Relaxed structures from a DFT study of Hf on Mo's site at the 1/2⟨111⟩ edge dislocation in Mo (Im-3m)

They can include metastable forms and reference structures, such as a clean host or a free molecule. Learned potentials proposed many of the starting structures, and made any amorphous part.

The defect in the dipole's cell (HfMo608), relaxed in PBEsol with the first 430 atoms held:
609
Lattice="39.4671 0 0 0.48 30.9928 -2.5555 0 0 7.6665" pbc="T T T"
Mo 0.737 15.525 -1.279
Mo 19.166 15.548 -1.276
Mo 3.352 15.666 -1.283
Mo 16.553 15.688 -1.271
Mo 5.978 15.79 -1.285
Mo 13.926 15.808 -1.269
Mo 8.623 15.868 -1.281
Mo 11.278 15.875 -1.274
Mo 0.596 20.058 -1.292
Mo 3.249 20.169 -1.292
Mo 16.651 20.191 -1.264
Mo 5.921 20.255 -1.288
Mo 8.605 20.305 -1.281
Mo 11.294 20.31 -1.274
Mo 13.979 20.27 -1.267
Mo 3.116 24.606 -1.279
Mo 16.776 24.633 -1.279
Mo 5.853 24.684 -1.278
Mo 8.585 24.732 -1.278
Mo 11.314 24.739 -1.277
Mo 14.043 24.704 -1.277
Mo 39.632 28.833 -1.274
Mo 2.982 28.958 -1.275
Mo 16.897 29.002 -1.282
Mo 5.782 29.067 -1.276
Mo 8.563 29.141 -1.276
Mo 14.105 29.103 -1.283
Mo 11.332 29.156 -1.281
Mo 7.921 9.15 -0.061
Mo 0.536 0.027 -0.001
Mo 17.433 0.123 -0.001
Mo 3.369 0.162 -0.002
Mo 6.193 0.287 -0.003
Mo 14.602 0.259 -0.001
Mo 8.998 0.365 -0.001
Mo 11.792 0.355 -0.001
Mo 26 4.092 0.002
Mo 28.751 4.053 -0.001
Mo 31.499 4.063 -0.003
Mo 34.255 4.121 -0.004
Mo 23.237 4.174 0.003
Mo 37.024 4.211 -0.005
Mo 0.342 4.321 -0.009
Mo 20.457 4.281 0.006
Mo 3.151 4.448 -0.015
Mo 17.654 4.41 0.012
Mo 6.005 4.602 -0.018
Mo 14.806 4.567 0.015
Mo 11.882 4.737 0
Mo 8.942 4.756 -0.001
Mo 26.061 8.509 -0.007
Mo 28.769 8.474 -0.003
Mo 31.477 8.481 0.001
Mo 34.185 8.527 0.005
Mo 23.36 8.578 -0.009
Mo 36.887 8.604 0.007
Mo 20.668 8.673 -0.008
Mo 39.581 8.703 0.005
Mo 2.783 8.817 0
Mo 17.996 8.785 -0.003
Mo 15.368 8.926 0.015
Mo 5.402 8.957 -0.021
Mo 10.372 9.237 0.008
Mo 28.786 12.909 -0.006
Mo 31.459 12.915 0.003
Mo 26.12 12.958 -0.013
Mo 34.122 12.977 0.009
Mo 23.472 13.054 -0.015
Mo 36.768 13.08 0.011
Mo 20.845 13.179 -0.012
Mo 39.395 13.207 0.009
Mo 2.541 13.349 0.006
Mo 18.233 13.32 -0.008
Mo 5.145 13.5 0.004
Mo 15.631 13.474 -0.004
Mo 7.76 13.626 0.002
Mo 13.021 13.609 -0.001
Mo 10.391 13.67 0
Mo 39.271 17.75 -0.011
Mo 2.426 17.883 -0.013
Mo 18.353 17.864 0.012
Mo 5.066 17.995 -0.012
Mo 15.719 17.981 0.014
Mo 7.724 18.072 -0.007
Mo 10.396 18.096 0.002
Mo 13.065 18.064 0.01
Mo 2.286 22.367 -0.008
Mo 15.813 22.448 0.007
Mo 4.986 22.452 -0.007
Mo 7.693 22.509 -0.004
Mo 10.401 22.529 0.001
Mo 13.109 22.507 0.004
Mo 2.124 26.756 0.004
Mo 4.898 26.854 0.002
Mo 7.657 26.924 0.001
Mo 10.407 26.95 0
Mo 13.156 26.926 -0.003
Mo 15.914 26.857 -0.004
Mo 38.594 30.931 -0.001
Mo 12.836 9.119 0.058
Mo 4.847 6.682 1.25
Mo 7.726 6.818 1.226
Mo 22.242 2.038 1.281
Mo 36.157 2.006 1.274
Mo 38.969 2.127 1.272
Mo 19.421 2.17 1.283
Mo 2.33 2.26 1.269
Mo 16.58 2.319 1.285
Mo 5.179 2.408 1.269
Mo 8.033 2.543 1.271
Mo 13.721 2.477 1.281
Mo 10.875 2.571 1.279
Mo 25.12 6.316 1.276
Mo 27.85 6.268 1.276
Mo 30.578 6.262 1.276
Mo 33.309 6.298 1.277
Mo 22.385 6.396 1.278
Mo 36.044 6.367 1.277
Mo 19.643 6.496 1.283
Mo 38.785 6.46 1.275
Mo 2.066 6.567 1.267
Mo 16.886 6.612 1.296
Mo 14.068 6.742 1.31
Mo 11.056 6.852 1.3
Mo 27.882 10.699 1.27
Mo 30.571 10.69 1.277
Mo 33.258 10.725 1.284
Mo 22.534 10.842 1.262
Mo 25.2 10.752 1.264
Mo 35.934 10.801 1.29
Mo 38.594 10.906 1.29
Mo 1.764 11.03 1.288
Mo 19.887 10.957 1.265
Mo 17.268 11.093 1.27
Mo 4.369 11.178 1.281
Mo 14.681 11.264 1.281
Mo 6.945 11.353 1.271
Mo 12.107 11.42 1.286
Mo 9.524 11.462 1.274
Mo 35.846 15.293 1.283
Mo 22.646 15.356 1.27
Mo 38.463 15.43 1.279
Mo 20.036 15.499 1.276
Mo 1.608 15.573 1.275
Mo 17.425 15.642 1.284
Mo 4.225 15.71 1.271
Mo 6.857 15.822 1.271
Mo 14.804 15.772 1.287
Mo 9.509 15.879 1.276
Mo 12.163 15.86 1.284
Mo 1.477 20.097 1.264
Mo 4.138 20.201 1.263
Mo 14.872 20.248 1.29
Mo 17.538 20.157 1.291
Mo 6.814 20.276 1.27
Mo 9.502 20.311 1.276
Mo 12.19 20.302 1.284
Mo 1.288 24.542 1.279
Mo 4.029 24.635 1.277
Mo 17.689 24.604 1.276
Mo 6.765 24.704 1.276
Mo 9.495 24.739 1.278
Mo 12.223 24.732 1.278
Mo 14.953 24.684 1.278
Mo 1.106 28.876 1.282
Mo 3.917 28.997 1.28
Mo 17.833 28.961 1.272
Mo 6.712 29.097 1.28
Mo 12.255 29.145 1.275
Mo 15.033 29.074 1.272
Mo 9.486 29.154 1.278
Mo 37.95 4.246 2.55
Mo 1.275 4.361 2.545
Mo 4.096 4.495 2.539
Mo 6.971 4.659 2.537
Mo 26.964 8.493 2.55
Mo 21.564 8.639 2.547
Mo 24.26 8.552 2.547
Mo 6.254 9.014 2.521
Mo 8.748 9.203 2.507
Mo 27.007 12.936 2.544
Mo 24.353 13.019 2.54
Mo 21.718 13.135 2.542
Mo 19.102 13.271 2.546
Mo 0.676 17.796 2.544
Mo 3.303 17.923 2.542
Mo 5.95 18.025 2.544
Mo 0.491 22.3 2.548
Mo 3.185 22.398 2.547
Mo 5.887 22.475 2.549
Mo 1.48 0.072 2.554
Mo 18.378 0.075 2.554
Mo 4.312 0.206 2.554
Mo 15.544 0.216 2.554
Mo 7.13 0.321 2.553
Mo 12.727 0.331 2.556
Mo 9.93 0.373 2.554
Mo 24.16 4.143 2.558
Mo 26.917 4.074 2.557
Mo 29.666 4.051 2.554
Mo 32.417 4.078 2.552
Mo 35.176 4.148 2.552
Mo 21.386 4.243 2.561
Mo 18.592 4.365 2.566
Mo 15.761 4.51 2.57
Mo 12.871 4.684 2.567
Mo 9.923 4.78 2.555
Mo 29.671 8.472 2.554
Mo 32.38 8.492 2.558
Mo 35.087 8.55 2.561
Mo 37.787 8.635 2.562
Mo 1.008 8.739 2.56
Mo 18.882 8.746 2.551
Mo 3.665 8.86 2.552
Mo 16.235 8.876 2.562
Mo 13.665 9.045 2.599
Mo 11.18 9.222 2.593
Mo 29.677 12.905 2.552
Mo 32.348 12.93 2.561
Mo 35.006 13.008 2.566
Mo 37.646 13.12 2.566
Mo 0.801 13.253 2.564
Mo 3.409 13.399 2.561
Mo 16.498 13.422 2.551
Mo 6.015 13.547 2.559
Mo 13.892 13.569 2.553
Mo 8.635 13.652 2.557
Mo 11.269 13.661 2.556
Mo 19.227 17.82 2.566
Mo 16.6 17.945 2.569
Mo 13.952 18.041 2.567
Mo 8.614 18.086 2.55
Mo 11.287 18.092 2.56
Mo 16.712 22.421 2.562
Mo 8.596 22.52 2.553
Mo 11.304 22.526 2.557
Mo 14.012 22.491 2.56
Mo 39.732 26.682 2.562
Mo 3.05 26.791 2.558
Mo 16.837 26.826 2.55
Mo 5.819 26.882 2.557
Mo 8.574 26.938 2.556
Mo 11.323 26.948 2.554
Mo 14.074 26.907 2.552
Mo 39.539 30.976 2.555
Mo 37.092 2.045 3.829
Mo 20.364 2.124 3.837
Mo 0.443 2.17 3.827
Mo 3.277 2.308 3.824
Mo 17.53 2.267 3.84
Mo 14.674 2.425 3.839
Mo 6.132 2.458 3.825
Mo 8.98 2.568 3.826
Mo 11.822 2.555 3.837
Mo 26.031 6.296 3.831
Mo 28.759 6.262 3.831
Mo 31.488 6.269 3.831
Mo 34.22 6.318 3.832
Mo 23.297 6.366 3.832
Mo 36.957 6.397 3.832
Mo 0.233 6.494 3.828
Mo 20.558 6.461 3.835
Mo 2.987 6.605 3.816
Mo 17.809 6.572 3.845
Mo 5.788 6.724 3.801
Mo 8.73 6.847 3.791
Mo 26.093 10.73 3.821
Mo 28.778 10.691 3.827
Mo 31.467 10.697 3.834
Mo 34.152 10.747 3.842
Mo 23.421 10.809 3.817
Mo 36.823 10.834 3.845
Mo 20.767 10.916 3.819
Mo 39.476 10.945 3.845
Mo 18.138 11.045 3.824
Mo 2.636 11.076 3.842
Mo 5.231 11.236 3.833
Mo 15.54 11.203 3.832
Mo 7.805 11.399 3.826
Mo 12.967 11.376 3.841
Mo 10.387 11.468 3.835
Mo 36.719 15.337 3.837
Mo 20.905 15.451 3.829
Mo 39.334 15.478 3.833
Mo 2.48 15.62 3.828
Mo 18.296 15.595 3.837
Mo 15.679 15.732 3.841
Mo 5.101 15.752 3.825
Mo 7.739 15.848 3.828
Mo 13.045 15.837 3.841
Mo 10.394 15.881 3.835
Mo 2.362 20.134 3.819
Mo 18.423 20.121 3.846
Mo 5.028 20.23 3.821
Mo 15.762 20.221 3.846
Mo 7.709 20.293 3.827
Mo 10.398 20.313 3.834
Mo 13.085 20.288 3.841
Mo 2.202 24.575 3.833
Mo 4.942 24.661 3.832
Mo 7.675 24.72 3.832
Mo 10.405 24.741 3.833
Mo 13.133 24.72 3.833
Mo 15.864 24.66 3.832
Mo 2.045 28.918 3.836
Mo 18.771 28.919 3.827
Mo 4.851 29.034 3.835
Mo 15.964 29.04 3.828
Mo 7.638 29.122 3.835
Mo 13.179 29.128 3.829
Mo 10.409 29.159 3.832
Mo 15.018 6.695 3.86
Mo 12.106 6.833 3.881
Mo 19.324 0.027 5.11
Mo 2.425 0.117 5.11
Mo 5.254 0.248 5.109
Mo 16.488 0.17 5.109
Mo 8.065 0.348 5.109
Mo 13.663 0.298 5.111
Mo 10.86 0.369 5.109
Mo 25.081 4.116 5.113
Mo 27.834 4.061 5.111
Mo 30.582 4.054 5.108
Mo 33.335 4.097 5.107
Mo 22.313 4.207 5.115
Mo 36.099 4.179 5.106
Mo 19.526 4.322 5.119
Mo 38.878 4.283 5.103
Mo 2.211 4.403 5.099
Mo 5.047 4.546 5.093
Mo 16.71 4.458 5.126
Mo 13.843 4.626 5.127
Mo 7.948 4.712 5.099
Mo 10.895 4.772 5.108
Mo 25.16 8.528 5.103
Mo 27.866 8.482 5.106
Mo 30.574 8.474 5.11
Mo 33.283 8.508 5.114
Mo 22.462 8.607 5.102
Mo 35.988 8.576 5.117
Mo 19.774 8.708 5.104
Mo 38.685 8.668 5.117
Mo 1.898 8.776 5.114
Mo 17.114 8.829 5.112
Mo 4.54 8.907 5.101
Mo 14.512 8.981 5.139
Mo 7.095 9.082 5.061
Mo 9.574 9.234 5.087
Mo 27.895 12.919 5.101
Mo 30.568 12.907 5.111
Mo 25.235 12.986 5.096
Mo 33.236 12.951 5.118
Mo 35.888 13.042 5.121
Mo 22.594 13.093 5.096
Mo 19.972 13.224 5.099
Mo 38.521 13.163 5.121
Mo 1.672 13.3 5.119
Mo 4.277 13.45 5.115
Mo 17.365 13.37 5.104
Mo 14.762 13.523 5.107
Mo 6.886 13.59 5.114
Mo 12.146 13.64 5.111
Mo 9.513 13.667 5.112
Mo 38.4 17.703 5.101
Mo 1.55 17.84 5.099
Mo 20.099 17.774 5.12
Mo 17.478 17.906 5.124
Mo 4.184 17.96 5.098
Mo 14.837 18.013 5.123
Mo 6.836 18.051 5.101
Mo 9.504 18.094 5.109
Mo 12.177 18.081 5.118
Mo 1.388 22.334 5.103
Mo 4.085 22.426 5.103
Mo 17.611 22.392 5.118
Mo 6.79 22.494 5.105
Mo 9.499 22.527 5.11
Mo 12.207 22.519 5.113
Mo 14.913 22.471 5.117
Mo 1.196 26.72 5.116
Mo 3.974 26.824 5.113
Mo 17.761 26.792 5.105
Mo 6.739 26.905 5.112
Mo 9.491 26.947 5.111
Mo 12.239 26.94 5.108
Mo 14.993 26.884 5.107
Mo 37.65 30.886 5.111
Mo 20.75 30.972 5.11
Mo 12.011 9.179 5.168
Mo 6.746 6.771 6.35
Mo 35.223 1.969 6.385
Mo 21.304 2.08 6.392
Mo 38.03 2.085 6.383
Mo 1.385 2.214 6.382
Mo 18.477 2.218 6.394
Mo 4.227 2.357 6.38
Mo 15.628 2.372 6.396
Mo 7.084 2.505 6.384
Mo 12.77 2.521 6.391
Mo 9.927 2.575 6.386
Mo 24.209 6.34 6.387
Mo 26.94 6.28 6.386
Mo 29.668 6.26 6.387
Mo 32.398 6.281 6.387
Mo 35.132 6.341 6.387
Mo 21.472 6.427 6.389
Mo 37.871 6.428 6.387
Mo 1.149 6.53 6.381
Mo 18.727 6.533 6.397
Mo 3.913 6.644 6.367
Mo 15.956 6.653 6.412
Mo 13.098 6.794 6.433
Mo 9.837 6.851 6.375
Mo 26.987 10.712 6.378
Mo 29.674 10.688 6.385
Mo 32.363 10.709 6.392
Mo 24.31 10.779 6.374
Mo 35.044 10.772 6.399
Mo 21.649 10.878 6.373
Mo 37.71 10.868 6.401
Mo 0.888 10.987 6.401
Mo 19.011 11 6.377
Mo 3.505 11.125 6.396
Mo 16.403 11.146 6.383
Mo 6.089 11.297 6.385
Mo 13.826 11.325 6.396
Mo 8.665 11.438 6.381
Mo 11.248 11.452 6.396
Mo 21.775 15.403 6.383
Mo 37.592 15.383 6.391
Mo 27.967 24.146 -1.37
Mo 29.676 19.508 -1.282
Mo 27.081 19.592 -1.294
Mo 32.259 19.608 -1.27
Mo 24.521 19.789 -1.278
Mo 34.833 19.777 -1.283
Mo 37.432 19.928 -1.29
Mo 21.927 19.951 -1.27
Mo 19.303 20.083 -1.265
Mo 25.054 24.302 -1.306
Mo 34.314 24.285 -1.254
Mo 22.263 24.426 -1.29
Mo 37.093 24.398 -1.266
Mo 0.376 24.506 -1.276
Mo 19.515 24.54 -1.282
Mo 28.253 28.448 -1.286
Mo 31.106 28.439 -1.268
Mo 25.408 28.568 -1.286
Mo 33.961 28.564 -1.269
Mo 22.544 28.733 -1.288
Mo 36.808 28.702 -1.27
Mo 19.712 28.874 -1.284
Mo 31.41 24.173 -1.238
Mo 28.864 21.669 -0.06
Mo 28.8 17.323 -0.004
Mo 31.437 17.345 -0.004
Mo 26.169 17.414 -0.001
Mo 34.057 17.46 -0.006
Mo 23.567 17.571 0.002
Mo 36.661 17.607 -0.008
Mo 20.966 17.726 0.008
Mo 26.397 21.95 -0.038
Mo 33.8 22.001 0.02
Mo 23.831 22.117 -0.01
Mo 36.402 22.145 0
Mo 21.186 22.254 0.005
Mo 39.064 22.262 -0.007
Mo 18.507 22.361 0.006
Mo 27.222 26.296 -0.012
Mo 30.207 26.288 -0.031
Mo 33.14 26.369 0.018
Mo 24.308 26.492 -0.021
Mo 35.995 26.517 0.016
Mo 21.485 26.633 -0.011
Mo 38.804 26.642 0.008
Mo 18.687 26.756 -0.007
Mo 30.148 30.631 0.001
Mo 27.351 30.665 -0.001
Mo 32.948 30.689 0.001
Mo 24.531 30.782 0
Mo 35.77 30.805 0
Mo 21.697 30.923 -0.001
Mo 31.296 21.82 0.054
Mo 25.988 24.253 1.238
Mo 25.042 1.923 1.28
Mo 27.82 1.856 1.28
Mo 30.587 1.851 1.276
Mo 33.365 1.911 1.275
Mo 27.908 15.132 1.27
Mo 30.566 15.117 1.277
Mo 25.264 15.221 1.266
Mo 33.217 15.181 1.284
Mo 27.941 19.54 1.266
Mo 30.548 19.516 1.281
Mo 25.376 19.722 1.27
Mo 33.116 19.664 1.282
Mo 35.695 19.832 1.27
Mo 22.795 19.902 1.284
Mo 20.181 20.042 1.289
Mo 38.305 19.974 1.264
Hf 29.174 24.079 1.27
Mo 32.422 24.208 1.325
Mo 35.241 24.324 1.301
Mo 23.193 24.386 1.259
Mo 38.012 24.435 1.285
Mo 20.429 24.504 1.271
Mo 29.209 28.437 1.278
Mo 26.354 28.52 1.267
Mo 32.061 28.477 1.29
Mo 34.911 28.61 1.287
Mo 23.499 28.678 1.269
Mo 37.752 28.747 1.285
Mo 20.654 28.828 1.27
Mo 34.925 17.509 2.549
Mo 37.529 17.656 2.546
Mo 27.207 21.861 2.499
Mo 24.689 22.065 2.542
Mo 25.271 26.427 2.539
Mo 22.423 26.588 2.541
Mo 19.617 26.718 2.547
Mo 29.68 17.316 2.552
Mo 27.045 17.375 2.553
Mo 32.315 17.375 2.551
Mo 24.433 17.517 2.557
Mo 21.834 17.675 2.562
Mo 29.648 21.661 2.588
Mo 32.109 21.887 2.599
Mo 34.651 22.053 2.569
Mo 22.071 22.213 2.556
Mo 37.284 22.186 2.551
Mo 19.403 22.327 2.562
Mo 28.194 26.304 2.586
Mo 31.18 26.259 2.569
Mo 34.105 26.427 2.578
Mo 36.934 26.56 2.568
Mo 28.283 30.643 2.555
Mo 31.079 30.641 2.557
Mo 25.476 30.736 2.555
Mo 33.889 30.726 2.556
Mo 36.711 30.846 2.555
Mo 22.642 30.875 2.555
Mo 28.742 1.845 3.834
Mo 25.969 1.896 3.837
Mo 31.511 1.864 3.83
Mo 34.293 1.939 3.831
Mo 23.179 1.996 3.836
Mo 28.794 15.116 3.827
Mo 31.451 15.132 3.836
Mo 26.143 15.185 3.821
Mo 34.095 15.214 3.839
Mo 23.515 15.306 3.823
Mo 28.813 19.516 3.83
Mo 31.409 19.554 3.843
Mo 26.233 19.659 3.822
Mo 33.972 19.723 3.831
Mo 23.659 19.846 3.836
Mo 36.562 19.882 3.824
Mo 21.056 19.998 3.843
Mo 39.181 20.017 3.819
Mo 26.983 24.206 3.796
Mo 24.115 24.344 3.815
Mo 36.174 24.36 3.849
Mo 21.346 24.466 3.823
Mo 38.927 24.472 3.838
Mo 18.6 24.572 3.83
Mo 30.165 28.433 3.843
Mo 27.312 28.469 3.825
Mo 33.006 28.515 3.841
Mo 24.45 28.626 3.824
Mo 35.864 28.659 3.843
Mo 21.599 28.78 3.825
Mo 38.694 28.791 3.839
Mo 30.394 24.13 3.925
Mo 33.366 24.248 3.868
Mo 27.921 17.342 5.11
Mo 30.56 17.323 5.106
Mo 33.187 17.414 5.107
Mo 25.3 17.462 5.109
Mo 22.702 17.625 5.116
Mo 35.793 17.558 5.103
Mo 28.036 21.794 5.051
Mo 32.954 21.942 5.145
Mo 25.544 22.007 5.086
Mo 35.526 22.1 5.114
Mo 22.951 22.168 5.111
Mo 38.172 22.224 5.106
Mo 20.296 22.291 5.116
Mo 29.2 26.222 5.111
Mo 32.18 26.322 5.124
Mo 26.227 26.372 5.098
Mo 23.366 26.541 5.096
Mo 35.049 26.472 5.127
Mo 37.872 26.601 5.122
Mo 20.548 26.677 5.101
Mo 29.216 30.629 5.112
Mo 26.411 30.705 5.111
Mo 32.016 30.669 5.111
Mo 23.589 30.827 5.11
Mo 34.828 30.763 5.112
Mo 30.473 21.756 5.153
Mo 29.663 1.846 6.387
Mo 26.896 1.872 6.391
Mo 32.435 1.882 6.387
Mo 24.11 1.96 6.392
Mo 29.679 15.112 6.386
Mo 27.024 15.156 6.378
Mo 32.336 15.152 6.393
Mo 24.389 15.261 6.378
Mo 34.972 15.253 6.394
